Relaxed point defects in La2O3 (P-3m1)

Each is one defect in a periodic cell, named by the atoms that it adds and removes. Nearby atoms may have rearranged, and its site needn't be the most stable one. Unless it was free, the lattice is the bulk crystal's, which may come from another functional.

One interstitial Ag atom (AgLa24O36, charge +3, atomic moments summing to 1.9 μB), loosely relaxed in r2SCAN:
61
Lattice="7.8706 0 -6.1264 -3.9353 6.8161 -6.1264 3.9353 6.8161 6.1264" pbc="T T T"
Ag 3.919 6.825 -9.183
O 2.105 5.765 -8.28
O 5.754 5.785 -8.273
O 3.902 8.944 -8.288
La 3.923 4.389 -7.411
La 1.813 8.04 -7.404
La 6.018 8.058 -7.408
O 2.003 3.425 -6.163
O 5.89 3.419 -6.123
O -0.014 6.826 -6.12
O 7.822 6.916 -6.135
O 5.887 10.233 -6.121
O 3.915 6.839 -5.928
La 7.851 2.446 -4.829
La -1.845 5.609 -4.84
La 5.758 12.408 -4.832
La 1.998 5.697 -4.56
La 5.847 5.738 -4.563
La 3.898 9.048 -4.562
La -0.081 9.1 -4.55
La 3.955 2.226 -4.543
La 7.891 9.142 -4.549
O 6.02 1.049 -3.969
O -0.012 4.569 -3.952
O 7.832 4.561 -3.963
O -2.136 7.884 -3.959
O 7.873 11.522 -3.954
O 3.925 4.496 -3.94
O 1.898 7.973 -3.932
O 5.926 8.002 -3.922
O 3.937 11.351 -3.945
O -0.024 2.336 -2.182
O 3.916 2.26 -2.169
O 9.785 5.647 -2.194
O -0.034 9.114 -2.173
O 7.879 9.092 -2.155
O 2.009 12.493 -2.185
O 1.938 5.693 -2.131
O 5.878 5.678 -2.144
O 3.926 9.097 -2.139
La 1.906 1.136 -1.558
La 7.819 4.507 -1.57
La -0.052 4.605 -1.577
La 9.862 7.912 -1.552
La 0.008 11.416 -1.555
La 3.988 11.366 -1.567
La 3.904 4.555 -1.485
La 5.885 7.945 -1.48
La 1.954 7.975 -1.485
O 1.901 3.404 0.045
O 5.84 3.366 -0.019
O 7.887 6.733 0.019
O 3.92 6.823 0.004
O 1.996 10.282 0.028
La 1.956 5.701 1.489
La 5.882 5.674 1.492
La 3.935 9.091 1.491
O 3.913 4.551 2.149
O 5.901 7.956 2.139
O 1.96 7.969 2.154
O 3.925 6.813 5.939

One interstitial Ag atom (AgLa24O36, charge +2, atomic moments summing to 0.9 μB), loosely relaxed in r2SCAN:
61
Lattice="7.8706 0 -6.1264 -3.9353 6.8161 -6.1264 3.9353 6.8161 6.1264" pbc="T T T"
Ag 3.935 6.817 -9.189
O 5.81 5.767 -8.291
O 3.941 8.904 -8.306
O 1.972 5.666 -8.222
La 1.817 7.972 -7.466
La 6.073 8.035 -7.494
La 3.909 4.421 -7.446
O 5.906 3.412 -6.129
O 0.003 6.818 -6.127
O 5.902 10.225 -6.127
O 3.935 6.784 -5.949
La 7.9 2.399 -4.807
La -1.816 5.664 -4.789
La 5.732 12.417 -4.762
La 3.963 2.225 -4.57
La 2.027 5.681 -4.583
La 5.877 5.712 -4.584
La 3.927 9.023 -4.589
La -0.023 9.106 -4.58
La 7.912 9.161 -4.571
O 5.998 1.053 -3.966
O 0.021 4.563 -3.967
O -1.973 7.967 -4.034
O 5.957 7.982 -3.953
O 3.898 11.315 -3.965
O 3.957 4.496 -3.934
O 7.852 4.531 -3.95
O 1.941 7.954 -3.944
O 7.866 11.548 -3.949
O -0.021 2.324 -2.199
O 3.918 2.255 -2.167
O 1.972 5.692 -2.162
O 5.908 5.669 -2.154
O 9.788 5.652 -2.178
O 0.035 9.136 -2.164
O 3.956 9.065 -2.152
O 7.892 9.108 -2.182
O 1.994 12.501 -2.184
La 7.831 4.476 -1.561
La -0.023 4.595 -1.565
La 1.912 1.14 -1.544
La 3.928 4.546 -1.499
La 5.92 7.937 -1.502
La 9.865 7.924 -1.549
La 1.989 7.952 -1.493
La 3.956 11.342 -1.549
La 0.008 11.427 -1.535
O 5.886 3.351 -0.062
O 1.88 3.475 -0.009
O 3.938 6.818 -0.003
O 7.881 6.755 0.035
O -0.012 6.879 -0.039
O 5.991 10.161 0.002
O 1.985 10.286 0.059
La 1.955 5.698 1.497
La 5.881 5.685 1.492
La 3.945 9.089 1.489
O 1.964 7.965 2.147
O 3.916 4.568 2.151
O 5.903 7.948 2.159
O 3.935 6.853 5.947

One interstitial Ag atom (AgLa48O72, charge +1), relaxed in r2SCAN:
121
Lattice="-11.8059 -6.8161 0 0 -13.6322 0 -7.8706 0 12.2527" pbc="T T T"
O -9.888 -17.008 0.018
O -3.936 -13.688 0.018
O -7.872 -13.631 0.003
O -9.787 -10.196 0.019
O -1.93 -10.197 0.015
O -7.867 -6.859 0.014
O -3.935 -6.815 0.024
O -2.008 -3.388 0.015
La -11.808 -18.044 1.403
La -9.723 -8.014 1.404
La -2.081 -1.204 1.404
La -5.922 -14.775 1.51
La -9.838 -14.745 1.512
La -7.854 -11.371 1.511
La -3.923 -11.367 1.505
La -11.803 -11.346 1.508
La -5.879 -7.954 1.509
La -1.977 -7.929 1.512
La -3.95 -4.563 1.51
La -7.884 -4.546 1.505
O -1.95 -12.508 2.131
O -11.804 -9.066 2.131
O -9.858 -5.687 2.129
O -11.81 -15.877 2.185
O -7.881 -15.904 2.161
O -9.835 -12.486 2.163
O -5.896 -12.501 2.162
O -7.845 -9.097 2.185
O -3.928 -9.095 2.167
O -5.914 -5.681 2.166
O -1.964 -5.669 2.167
O -3.958 -2.289 2.182
Ag -11.806 -6.815 3.061
O -11.802 -11.386 3.942
O -3.96 -11.349 3.941
O -7.849 -4.526 3.94
O -11.808 -18.197 3.994
O -13.776 -14.777 3.965
O -9.842 -14.777 3.96
O -5.894 -14.765 3.957
O -7.877 -11.351 3.959
O -13.755 -7.944 3.994
O -9.856 -7.938 3.994
O -5.91 -7.944 3.963
O -3.926 -4.543 3.963
La -11.808 -15.919 4.62
La -7.857 -15.884 4.614
La -13.775 -12.515 4.615
La -9.828 -12.518 4.616
La -5.926 -12.493 4.615
La -7.883 -9.077 4.619
La -3.953 -9.076 4.615
La -5.884 -5.671 4.615
La -3.924 -2.269 4.617
La -13.889 -19.249 4.721
La -11.804 -9.219 4.722
La -9.726 -5.611 4.721
O -13.823 -17.067 6.107
O -11.803 -13.647 6.132
O -7.87 -13.631 6.1
O -3.941 -13.587 6.11
O -13.725 -10.252 6.107
O -9.875 -10.249 6.111
O -5.919 -10.217 6.132
O -7.869 -6.757 6.107
O -3.936 -6.815 6.122
O -9.797 -3.427 6.11
O -5.892 -3.397 6.132
O -11.806 -6.816 6.238
La -13.782 -14.773 7.627
La -9.845 -14.778 7.629
La -15.729 -11.364 7.63
La -7.875 -11.348 7.629
La -13.742 -7.939 7.639
La -9.866 -7.928 7.639
La -5.905 -7.939 7.63
La -11.813 -4.578 7.639
La -5.892 -1.136 7.629
La -15.777 -18.162 7.668
La -11.801 -11.396 7.669
La -7.842 -4.519 7.669
O -15.754 -15.896 8.3
O -11.819 -15.926 8.267
O -13.772 -12.509 8.302
O -9.821 -12.513 8.3
O -5.928 -12.501 8.301
O -15.717 -9.087 8.267
O -11.8 -9.116 8.302
O -7.884 -9.065 8.267
O -13.803 -5.67 8.301
O -9.816 -5.659 8.301
O -5.891 -5.671 8.302
O -7.864 -2.247 8.301
O -15.767 -18.175 10.11
O -17.709 -14.752 10.075
O -13.785 -14.774 10.075
O -9.861 -14.788 10.075
O -15.728 -11.365 10.076
O -11.792 -11.38 10.11
O -7.877 -11.329 10.076
O -17.68 -7.961 10.076
O -13.75 -7.944 10.077
O -9.855 -7.933 10.077
O -11.813 -4.567 10.077
O -7.858 -4.522 10.111
La -17.742 -19.323 10.738
La -15.752 -15.899 10.747
La -11.836 -15.927 10.708
La -17.699 -12.487 10.748
La -13.771 -12.507 10.747
La -9.811 -12.519 10.738
La -15.705 -9.101 10.71
La -11.802 -9.096 10.749
La -7.876 -9.049 10.708
La -13.785 -5.677 10.748
La -9.832 -5.669 10.749
La -7.864 -2.237 10.739
O -7.871 -13.632 12.138
O -13.786 -17.048 12.245
O -13.758 -10.228 12.246
O -7.873 -6.799 12.246

One interstitial Ag atom (AgLa48O72, charge -1), relaxed in r2SCAN:
121
Lattice="-11.8059 -6.8161 0 0 -13.6322 0 -7.8706 0 12.2527" pbc="T T T"
La -11.858 -18.142 1.475
La -9.847 -14.764 1.499
La -5.899 -14.767 1.494
La -11.804 -11.37 1.496
La -7.872 -11.425 1.477
La -3.935 -11.366 1.496
La -9.924 -8.001 1.484
La -5.813 -8.004 1.48
La -1.958 -7.946 1.5
La -3.878 -4.515 1.478
La -7.869 -4.446 1.487
La -1.971 -1.133 1.494
O -7.872 -9.254 2.035
O -9.979 -5.594 2.034
O -5.757 -5.601 2.039
O -5.885 -12.504 2.147
O -1.98 -12.505 2.146
O -3.937 -2.254 2.145
O -11.803 -15.887 2.164
O -7.872 -15.852 2.181
O -9.854 -12.503 2.164
O -11.849 -9.116 2.18
O -3.888 -9.113 2.183
O -1.951 -5.691 2.164
Ag -7.865 -6.822 3.024
O -11.84 -18.158 3.933
O -7.867 -11.402 3.933
O -3.899 -4.521 3.935
O -13.752 -14.76 3.972
O -9.854 -14.755 3.971
O -5.884 -14.756 3.952
O -11.806 -11.381 3.97
O -3.931 -11.38 3.954
O -13.792 -7.943 3.951
O -9.985 -8.036 4.065
O -5.757 -8.039 4.069
O -7.867 -4.374 4.067
La -13.774 -19.32 4.617
La -11.797 -15.906 4.621
La -7.867 -15.836 4.639
La -13.774 -12.5 4.621
La -9.839 -12.492 4.621
La -5.891 -12.496 4.618
La -7.87 -9.171 4.622
La -11.864 -9.118 4.636
La -3.878 -9.122 4.639
La -9.903 -5.64 4.618
La -5.832 -5.64 4.62
La -3.939 -2.265 4.617
O -13.758 -17.067 6.141
O -9.929 -17.046 6.141
O -7.852 -13.609 6.142
O -15.699 -13.548 6.14
O -9.785 -10.301 6.139
O -5.94 -10.315 6.137
O -13.8 -10.222 6.142
O -15.741 -6.816 6.139
O -11.862 -6.742 6.138
O -5.806 -3.395 6.137
O -11.805 -13.631 6.153
O -7.871 -6.815 6.245
La -9.857 -14.785 7.635
La -13.776 -14.744 7.635
La -11.782 -11.369 7.635
La -7.853 -11.386 7.643
La -15.725 -11.333 7.642
La -9.807 -7.945 7.595
La -5.922 -7.927 7.597
La -7.879 -4.574 7.597
La -11.834 -4.546 7.644
La -15.753 -18.181 7.651
La -13.77 -7.938 7.651
La -5.892 -1.145 7.652
O -15.751 -15.891 8.247
O -11.788 -9.086 8.248
O -7.877 -2.288 8.249
O -11.83 -15.902 8.31
O -13.758 -12.476 8.31
O -9.827 -12.519 8.309
O -5.886 -12.521 8.337
O -15.727 -9.063 8.336
O -7.857 -9.109 8.28
O -13.801 -5.681 8.336
O -9.86 -5.679 8.282
O -5.889 -5.659 8.281
O -17.722 -14.742 10.03
O -9.806 -7.952 10.031
O -7.884 -4.571 10.032
O -15.75 -18.152 10.085
O -9.857 -14.786 10.06
O -13.779 -14.742 10.06
O -11.779 -11.368 10.06
O -7.855 -11.373 10.122
O -15.735 -11.341 10.122
O -17.723 -7.973 10.087
O -13.746 -7.956 10.086
O -11.821 -4.55 10.122
La -15.755 -15.874 10.723
La -11.829 -15.899 10.734
La -17.718 -12.486 10.716
La -13.756 -12.479 10.732
La -9.83 -12.519 10.732
La -11.769 -9.09 10.722
La -7.854 -9.083 10.715
La -9.84 -5.695 10.717
La -7.889 -2.3 10.723
La -17.681 -19.337 10.769
La -15.731 -9.053 10.769
La -13.806 -5.69 10.769
O -15.737 -6.816 12.108
O -13.831 -16.96 12.23
O -17.662 -16.944 12.231
O -15.757 -13.651 12.223
O -11.804 -13.632 12.226
O -17.813 -10.231 12.233
O -13.67 -10.214 12.231
O -9.846 -10.2 12.224
O -11.747 -6.904 12.234
O -7.869 -6.817 12.235
O -9.814 -3.412 12.223
O -7.911 -0.091 12.231

One interstitial Ag atom (AgLa48O72, atomic moments summing to 0.8 μB), relaxed in r2SCAN:
121
Lattice="-11.8059 -6.8161 0 0 -13.6322 0 -7.8706 0 12.2527" pbc="T T T"
O -9.888 -16.994 0.001
O -3.951 -13.697 -0.001
O -9.774 -10.207 0
O -7.85 -6.873 -0.001
O -3.935 -6.816 0.005
La -9.739 -8.008 1.449
La -11.808 -18.063 1.45
La -9.835 -14.756 1.505
La -5.916 -14.769 1.502
La -11.807 -11.386 1.495
La -7.863 -11.369 1.506
La -3.956 -11.348 1.495
La -5.886 -7.95 1.507
La -1.979 -7.939 1.506
La -3.942 -4.559 1.507
La -7.849 -4.532 1.497
La -2.065 -1.194 1.45
O -2.042 -12.455 2.106
O -11.805 -9.174 2.106
O -9.766 -5.637 2.108
O -11.809 -15.863 2.177
O -7.877 -15.895 2.159
O -9.828 -12.496 2.16
O -5.908 -12.504 2.159
O -7.834 -9.106 2.177
O -3.932 -9.082 2.168
O -5.899 -5.687 2.168
O -1.976 -5.681 2.168
O -3.97 -2.294 2.175
Ag -11.805 -6.816 3.061
O -11.803 -11.402 3.949
O -3.972 -11.343 3.949
O -11.807 -18.092 4.019
O -13.784 -14.77 3.967
O -9.83 -14.769 3.958
O -5.907 -14.76 3.956
O -7.876 -11.366 3.959
O -13.848 -7.996 4.016
O -9.765 -7.994 4.019
O -5.898 -7.943 3.967
O -3.928 -4.552 3.967
O -7.836 -4.522 3.95
La -11.805 -15.88 4.63
La -7.863 -15.888 4.619
La -13.777 -12.509 4.621
La -9.828 -12.511 4.62
La -5.921 -12.497 4.619
La -7.85 -9.1 4.631
La -3.944 -9.079 4.621
La -5.889 -5.677 4.621
La -3.958 -2.283 4.629
La -13.872 -19.258 4.675
La -11.805 -9.201 4.673
La -9.741 -5.622 4.676
O -13.838 -17.059 6.126
O -15.741 -13.633 6.134
O -11.801 -13.635 6.145
O -7.87 -13.632 6.121
O -3.957 -13.575 6.126
O -13.725 -10.269 6.125
O -9.878 -10.273 6.127
O -5.908 -10.229 6.144
O -7.854 -6.751 6.125
O -9.778 -3.419 6.127
O -5.905 -3.402 6.145
O -11.808 -6.817 6.233
La -13.787 -14.779 7.634
La -9.838 -14.778 7.641
La -15.725 -11.366 7.634
La -7.88 -11.357 7.641
La -13.743 -7.944 7.624
La -9.863 -7.93 7.623
La -5.906 -7.936 7.635
La -11.815 -4.576 7.624
La -5.897 -1.131 7.641
La -15.772 -18.17 7.658
La -11.797 -11.391 7.658
La -7.85 -4.521 7.659
O -15.759 -15.899 8.307
O -11.816 -15.924 8.265
O -13.77 -12.514 8.306
O -9.824 -12.517 8.315
O -5.928 -12.499 8.315
O -15.722 -9.087 8.265
O -11.798 -9.113 8.296
O -7.883 -9.072 8.264
O -13.799 -5.676 8.297
O -9.822 -5.662 8.295
O -5.89 -5.668 8.306
O -7.862 -2.25 8.315
O -15.762 -18.178 10.113
O -17.712 -14.751 10.071
O -13.787 -14.781 10.071
O -9.855 -14.788 10.081
O -15.724 -11.366 10.07
O -11.794 -11.378 10.113
O -7.879 -11.337 10.081
O -17.684 -7.958 10.081
O -13.75 -7.95 10.063
O -9.854 -7.933 10.062
O -11.816 -4.568 10.062
O -7.861 -4.527 10.113
La -15.757 -15.899 10.744
La -11.828 -15.929 10.719
La -17.696 -12.486 10.743
La -13.77 -12.513 10.742
La -15.71 -9.096 10.719
La -11.798 -9.092 10.736
La -7.88 -9.058 10.719
La -13.781 -5.686 10.737
La -9.84 -5.672 10.736
La -17.74 -19.322 10.753
La -9.814 -12.52 10.753
La -7.863 -2.241 10.753
O -7.871 -13.633 12.144
O -15.742 -13.631 12.244
O -13.769 -10.22 12.234
O -7.877 -6.815 12.233
O -13.773 -3.415 12.232
O -9.799 -10.177 12.251
O -9.899 -3.399 12.251

One interstitial Co atom (CoLa24O36, charge +3), loosely relaxed in r2SCAN:
61
Lattice="7.8706 0 -6.1264 -3.9353 6.8161 -6.1264 3.9353 6.8161 6.1264" pbc="T T T"
Co 3.937 6.817 -9.193
O 2.349 5.897 -8.301
O 5.527 5.902 -8.304
O 3.935 8.653 -8.302
La 3.938 4.44 -7.36
La 1.879 8.004 -7.364
La 5.993 8.005 -7.358
O 1.949 3.481 -6.17
O 7.819 6.77 -6.167
O 2.036 10.202 -6.168
O 5.907 3.413 -6.126
O 0.004 6.818 -6.124
O 5.907 10.227 -6.128
O 3.936 6.816 -5.793
La 7.871 2.379 -4.892
La -1.877 5.628 -4.894
La 5.815 12.446 -4.894
La 4.042 2.186 -4.533
La 2.012 5.679 -4.532
La 5.882 5.72 -4.534
La -0.131 9.043 -4.535
La 3.916 9.051 -4.535
La 7.897 9.223 -4.537
O 6.275 0.919 -3.955
O -2.345 7.737 -3.959
O 7.875 11.795 -3.956
O 3.95 4.461 -3.919
O 7.859 4.477 -3.933
O -0.054 4.591 -3.934
O 1.888 7.983 -3.922
O 5.97 8.008 -3.92
O 4.003 11.385 -3.936
O 3.988 2.227 -2.192
O -0.015 2.356 -2.212
O 9.776 5.627 -2.212
O -0.067 9.068 -2.194
O 7.885 9.158 -2.193
O 2.049 12.475 -2.21
O 1.943 5.663 -2.115
O 5.932 5.671 -2.116
O 3.93 9.123 -2.117
La 1.923 1.141 -1.596
La 7.845 4.411 -1.59
La -0.105 4.632 -1.591
La 9.863 7.916 -1.598
La 0.025 11.401 -1.598
La 4.067 11.41 -1.594
La 3.931 4.534 -1.477
La 1.958 7.966 -1.478
La 5.917 7.957 -1.48
O 1.979 3.346 0.035
O 3.938 6.821 0.001
O 7.924 6.861 0.033
O 1.902 10.247 0.034
La 1.954 5.677 1.474
La 5.915 5.671 1.472
La 3.937 9.103 1.475
O 3.944 4.513 2.11
O 1.937 7.962 2.112
O 5.929 7.977 2.111
O 3.931 6.818 5.787

One interstitial Co atom (CoLa24O36, charge +1, atomic moments summing to 2 μB), loosely relaxed in r2SCAN:
61
Lattice="7.8706 0 -6.1264 -3.9353 6.8161 -6.1264 3.9353 6.8161 6.1264" pbc="T T T"
Co 3.946 6.812 -9.189
O 2.107 5.76 -8.299
O 5.77 5.762 -8.3
O 3.935 8.932 -8.302
La 3.937 4.463 -7.506
La 1.899 7.995 -7.513
La 5.974 7.996 -7.508
O 1.983 3.426 -6.16
O 5.905 3.416 -6.128
O 0.004 6.819 -6.125
O 5.905 10.226 -6.127
O 3.942 6.821 -5.913
La -1.897 5.637 -4.75
La 7.87 2.355 -4.745
La 5.837 12.459 -4.746
La 3.989 2.222 -4.581
La 2.009 5.69 -4.585
La 5.877 5.715 -4.581
La -0.079 9.065 -4.58
La 3.923 9.053 -4.58
La 7.894 9.166 -4.584
O 6.027 1.064 -3.961
O 0.001 4.561 -3.951
O -2.101 7.875 -3.961
O 7.874 11.517 -3.956
O 3.944 4.5 -3.932
O 7.856 4.537 -3.946
O 1.924 7.97 -3.935
O 5.939 7.987 -3.931
O 3.953 11.355 -3.944
O -0.011 2.32 -2.199
O 3.935 2.258 -2.181
O 9.807 5.648 -2.199
O -0.015 9.098 -2.184
O 7.886 9.098 -2.181
O 2.013 12.487 -2.193
O 1.959 5.685 -2.147
O 5.902 5.675 -2.149
O 3.941 9.099 -2.144
La 1.927 1.137 -1.547
La 3.927 4.542 -1.49
La 7.849 4.47 -1.545
La -0.059 4.598 -1.55
La 5.915 7.946 -1.489
La 9.866 7.922 -1.547
La 1.966 7.965 -1.49
La 0.013 11.397 -1.548
La 4.019 11.391 -1.55
O 1.949 3.394 0.028
O 5.917 3.391 -0.037
O -0.019 6.827 -0.029
O 3.936 6.819 -0.001
O 7.888 6.801 0.019
O 1.959 10.24 0.031
La 1.957 5.682 1.487
La 5.909 5.671 1.483
La 3.94 9.094 1.487
O 3.936 4.539 2.141
O 1.966 7.955 2.146
O 5.909 7.953 2.143
O 3.929 6.819 5.912

One interstitial Co atom (CoLa24O36, charge -1), loosely relaxed in r2SCAN:
61
Lattice="7.8706 0 -6.1264 -3.9353 6.8161 -6.1264 3.9353 6.8161 6.1264" pbc="T T T"
O 2.015 5.623 -8.396
O 3.888 9.052 -8.302
O 5.827 5.625 -8.237
La 3.902 4.469 -7.678
La 1.956 7.862 -7.722
La 5.769 7.895 -7.508
O 0.019 6.724 -6.351
O 5.859 3.336 -6.121
O 3.768 6.878 -6.137
O 5.667 10.328 -6.077
O 7.87 6.477 -5.989
La -0.02 9.187 -5.134
La 7.887 9.079 -4.765
La 5.94 5.625 -4.657
La 5.904 12.443 -4.683
La 7.898 2.223 -4.609
La 3.938 2.29 -4.643
La -1.856 5.728 -4.585
La 1.887 5.822 -4.574
La 3.888 9.123 -4.602
O 5.916 7.954 -4.111
O 7.912 11.325 -4.076
O 5.885 1.101 -3.997
O 0.054 4.496 -3.952
O 3.895 4.566 -3.994
O 3.908 11.392 -3.952
O 7.859 4.46 -3.905
O -1.923 7.983 -3.793
O 1.891 8.055 -3.772
Co -0.019 8.005 -3.248
O 5.917 5.697 -2.257
O 7.903 9.058 -2.282
O -0.025 2.248 -2.231
O 9.856 5.674 -2.184
O 4.001 9.077 -2.199
O 1.914 12.467 -2.235
O 3.924 2.297 -2.124
O 2.018 5.684 -2.132
La 1.919 1.085 -1.588
La 3.97 4.605 -1.602
La 9.842 7.949 -1.558
La 5.954 7.952 -1.565
La 0.007 11.332 -1.571
La 7.859 4.519 -1.498
La 0.007 4.568 -1.53
La 3.936 11.372 -1.523
La 2.097 7.942 -1.378
O -0.018 9.003 -1.346
O 4.028 6.78 -0.076
O 7.855 6.838 -0.063
O 5.969 10.136 -0.077
O 0.071 0.046 -0.041
O 1.833 3.394 -0.003
O 5.968 3.484 -0.019
O 2.223 10.312 0.005
La 1.909 5.616 1.501
La 5.887 5.675 1.465
La 3.964 9.109 1.465
O 1.97 7.93 2.032
O 3.925 4.491 2.141
O 5.925 7.942 2.152

One interstitial Co atom (CoLa24O36, charge -3), loosely relaxed in r2SCAN:
61
Lattice="7.8706 0 -6.1264 -3.9353 6.8161 -6.1264 3.9353 6.8161 6.1264" pbc="T T T"
Co 4.424 6.507 -9.145
O 1.824 5.508 -8.175
O 6.027 5.676 -8.101
O 3.847 9.309 -8.131
La 2.093 7.804 -7.767
La 3.951 4.517 -7.621
La 5.861 8.033 -7.649
O 5.862 3.365 -6.145
O 0.032 6.811 -6.093
O 5.926 10.275 -6.135
O 3.854 6.845 -6.01
La 3.818 2.29 -4.651
La 5.879 5.648 -4.692
La -1.919 5.733 -4.683
La 1.943 5.74 -4.668
La 7.908 9.021 -4.656
La 3.946 9.114 -4.688
La 0.061 9.174 -4.662
La 7.799 2.119 -4.498
La 6.046 12.506 -4.516
O 5.666 1.16 -4.09
O 5.9 7.938 -4.067
O -1.851 8.099 -4.085
O 3.9 4.547 -4.031
O 7.85 4.547 -3.984
O 1.969 7.993 -3.993
O 7.966 11.208 -4.048
O 3.919 11.368 -3.963
O 0.015 4.54 -3.937
O 5.852 5.7 -2.287
O 3.927 9.052 -2.277
O 3.947 2.269 -2.157
O 1.988 5.711 -2.242
O 7.85 9.041 -2.202
O 0.03 9.132 -2.172
O 0.022 2.296 -2.119
O 9.801 5.714 -2.141
O 1.948 12.5 -2.087
La 5.878 7.946 -1.552
La 1.994 1.15 -1.457
La 0.067 4.546 -1.457
La 3.932 4.53 -1.542
La 7.821 4.669 -1.473
La 1.968 7.958 -1.531
La 9.856 7.992 -1.459
La 3.863 11.276 -1.495
La -0.06 11.39 -1.469
O 2.088 3.548 -0.087
O 7.635 6.863 -0.066
O 0.174 6.813 0.04
O 3.937 6.839 -0.013
O 2.05 10.076 -0.025
O 5.778 10.067 0.019
O 5.818 3.623 0.085
La 1.941 5.683 1.522
La 5.899 5.688 1.536
La 3.929 9.092 1.531
O 3.908 4.602 2.247
O 2.002 7.941 2.238
O 5.861 7.943 2.272
O 3.879 6.844 5.987

One interstitial Co atom (CoLa24O36, charge -2, atomic moments summing to 0.9 μB), loosely relaxed in r2SCAN:
61
Lattice="7.8706 0 -6.1264 -3.9353 6.8161 -6.1264 3.9353 6.8161 6.1264" pbc="T T T"
O 1.991 5.636 -8.37
O 3.88 9.064 -8.299
O 5.759 5.587 -8.217
La 3.87 4.458 -7.671
La 1.967 7.88 -7.71
La 5.791 7.879 -7.54
O 0.011 6.745 -6.31
O 5.845 3.32 -6.111
O 3.769 6.849 -6.128
O 5.696 10.373 -6.087
O 7.883 6.5 -6.009
La -0.029 9.132 -5.039
La 7.893 9.09 -4.783
La 5.932 5.634 -4.677
La 5.898 12.46 -4.661
La 7.867 2.241 -4.639
La 3.931 2.276 -4.64
La 3.914 9.134 -4.614
La -1.833 5.742 -4.548
La 1.888 5.835 -4.534
O 5.92 7.953 -4.131
O 7.889 11.329 -4.083
O 5.876 1.103 -3.983
O 0.081 4.444 -3.988
O 3.923 4.54 -4.004
O 7.86 4.474 -3.918
O -2.004 8.042 -3.872
O 3.902 11.398 -3.936
O 1.963 8.135 -3.838
Co -0.02 7.843 -3.153
O 5.929 5.699 -2.276
O 7.9 9.046 -2.291
O -0.034 2.264 -2.233
O 9.853 5.692 -2.202
O 4.015 9.079 -2.183
O 1.914 12.494 -2.215
O 3.925 2.274 -2.145
O 2.116 5.654 -2.115
La 1.912 1.119 -1.575
La 4.008 4.561 -1.589
La 0.028 4.65 -1.577
La 5.952 7.942 -1.583
La 9.841 7.964 -1.581
La 7.873 4.518 -1.516
La 0.008 11.354 -1.534
La 3.912 11.373 -1.507
La 2.064 7.921 -1.408
O -0.02 9.051 -1.342
O 0.026 0.064 -0.056
O 7.851 6.83 -0.054
O 5.955 10.109 -0.085
O 1.854 3.401 -0.02
O 5.972 3.483 -0.045
O 4.062 6.755 -0.041
O 2.187 10.333 0.004
La 3.965 9.087 1.45
La 1.918 5.603 1.487
La 5.879 5.67 1.49
O 1.973 7.92 2.003
O 3.925 4.469 2.175
O 5.921 7.937 2.168

One interstitial Co atom (CoLa24O36, atomic moments summing to 1 μB), loosely relaxed in r2SCAN:
61
Lattice="7.8706 0 -6.1264 -3.9353 6.8161 -6.1264 3.9353 6.8161 6.1264" pbc="T T T"
O 1.992 5.631 -8.373
O 3.91 9.045 -8.317
O 5.821 5.628 -8.244
La 3.895 4.469 -7.662
La 1.969 7.868 -7.713
La 5.774 7.901 -7.515
O 0.041 6.747 -6.227
O 5.876 3.323 -6.121
O -3.86 6.834 -6.14
O 3.796 6.862 -6.147
O 5.72 10.283 -6.091
O 7.879 6.56 -5.993
La -0.002 9.281 -5.173
La 5.957 5.629 -4.655
La 7.865 9.056 -4.724
La 5.885 12.444 -4.673
La 7.905 2.221 -4.617
La 3.948 2.275 -4.637
La -1.964 5.651 -4.611
La 1.944 5.751 -4.615
La 3.888 9.113 -4.596
O 5.899 7.944 -4.074
O 5.895 1.1 -3.987
O 0.026 4.549 -3.952
O 3.925 4.555 -3.997
O 7.868 11.304 -4.042
O 7.876 4.466 -3.919
O -1.89 7.94 -3.867
O 3.907 11.381 -3.949
O 1.868 8.022 -3.838
Co -0.04 7.891 -3.294
O 5.938 5.696 -2.25
O 7.89 9.049 -2.27
O -0.014 2.272 -2.211
O 2.012 5.687 -2.164
O 9.859 5.682 -2.171
O 3.977 9.086 -2.186
O 1.928 12.481 -2.212
O 3.929 2.294 -2.09
La 1.919 1.097 -1.573
La 3.975 4.624 -1.619
La 5.935 7.946 -1.551
La 9.842 7.962 -1.552
O -0.003 8.995 -1.609
La 0.002 11.332 -1.551
La 7.877 4.511 -1.507
La -0.001 4.58 -1.529
La 3.932 11.371 -1.516
La 2.088 7.937 -1.396
O 4.018 6.792 -0.079
O 1.87 3.429 -0.004
O 5.972 3.49 -0.016
O 7.848 6.84 -0.031
O 5.948 10.187 -0.042
O 2.135 10.315 0.021
La 1.921 5.639 1.516
La 5.9 5.693 1.476
La 3.961 9.125 1.485
O 1.978 7.948 2.061
O 3.935 4.487 2.15
O 5.918 7.958 2.165
